Relaxed structures: Fm-3m SrO(100) on R-3 CaSnF6(11-20)

7 cells of SrO(100) on 2 of CaSnF6(11-20), with [013] along [2-201]; the film is strained by +2.5% and −4.3% in the plane and +0.6% along its normal. The learned potential PET-MAD placed the film on the substrate, for up to three pairs of terminations. DFT then relaxed up to 6 Å on each side of the interface, with the rest of the substrate held and the rest of the film rigid, and the same atoms of each slab alone.

The strained slab of Fm-3m SrO(100) alone (49 O and 49 Sr atoms), relaxed in r2SCAN+rVV10:
98
Lattice="1.3384 7.7252 0 -11.7772 0 0 0 0 28.8" pbc="T T F"
Sr -9.16 0.938 6.677
O -3.271 0.937 6.738
Sr -5.604 2.042 6.677
O 0.285 2.041 6.738
O -7.936 3.144 6.738
Sr -2.047 3.145 6.677
Sr -10.269 4.249 6.677
O -4.379 4.248 6.738
Sr -6.713 5.353 6.677
O -0.823 5.352 6.738
O -9.044 6.455 6.738
Sr -3.156 6.456 6.677
O -5.488 7.559 6.738
Sr 0.4 7.56 6.677
O -9.159 0.939 9.206
Sr -3.271 0.939 9.232
O -5.603 2.042 9.206
Sr 0.285 2.042 9.232
Sr -7.936 3.146 9.232
O -2.047 3.146 9.206
O -10.268 4.25 9.206
Sr -4.38 4.249 9.232
O -6.712 5.353 9.206
Sr -0.824 5.353 9.232
Sr -9.045 6.457 9.232
O -3.156 6.457 9.206
Sr -5.489 7.56 9.232
O 0.4 7.56 9.206
Sr -9.159 0.939 11.811
O -3.27 0.939 11.811
Sr -5.602 2.043 11.811
O 0.286 2.043 11.811
O -7.935 3.146 11.811
Sr -2.046 3.146 11.811
Sr -10.268 4.25 11.811
O -4.379 4.25 11.811
Sr -6.711 5.354 11.811
O -0.823 5.354 11.811
O -9.044 6.457 11.811
Sr -3.155 6.457 11.811
O -5.488 7.561 11.811
Sr 0.401 7.561 11.811
O -9.159 0.939 14.4
Sr -3.27 0.939 14.4
O -5.602 2.043 14.4
Sr 0.286 2.043 14.4
Sr -7.935 3.146 14.4
O -2.046 3.146 14.4
O -10.268 4.25 14.4
Sr -4.379 4.25 14.4
O -6.711 5.354 14.4
Sr -0.823 5.354 14.4
Sr -9.044 6.457 14.4
O -3.155 6.457 14.4
Sr -5.488 7.561 14.4
O 0.401 7.561 14.4
Sr -9.159 0.939 16.989
O -3.27 0.939 16.989
Sr -5.602 2.043 16.989
O 0.286 2.043 16.989
O -7.935 3.146 16.989
Sr -2.046 3.146 16.989
Sr -10.268 4.25 16.989
O -4.379 4.25 16.989
Sr -6.711 5.354 16.989
O -0.823 5.354 16.989
O -9.044 6.457 16.989
Sr -3.155 6.457 16.989
O -5.488 7.561 16.989
Sr 0.401 7.561 16.989
O -9.162 0.941 19.576
Sr -3.271 0.939 19.578
O -5.606 2.044 19.576
Sr 0.285 2.043 19.578
Sr -7.936 3.146 19.578
O -2.049 3.148 19.576
Sr -4.38 4.25 19.578
O -10.27 4.252 19.576
O -6.714 5.355 19.576
Sr -0.824 5.354 19.578
Sr -9.045 6.457 19.578
O -3.158 6.459 19.576
Sr -5.489 7.561 19.578
O 0.398 7.562 19.576
Sr -9.16 0.938 22.139
O -3.271 0.934 22.064
Sr -5.604 2.041 22.139
O 0.286 2.038 22.064
O -7.936 3.142 22.064
Sr -2.048 3.145 22.139
Sr -10.269 4.249 22.139
O -4.379 4.245 22.064
O -0.823 5.349 22.064
Sr -6.713 5.352 22.139
O -9.044 6.452 22.064
Sr -3.157 6.456 22.139
O -5.488 7.556 22.064
Sr 0.399 7.559 22.139
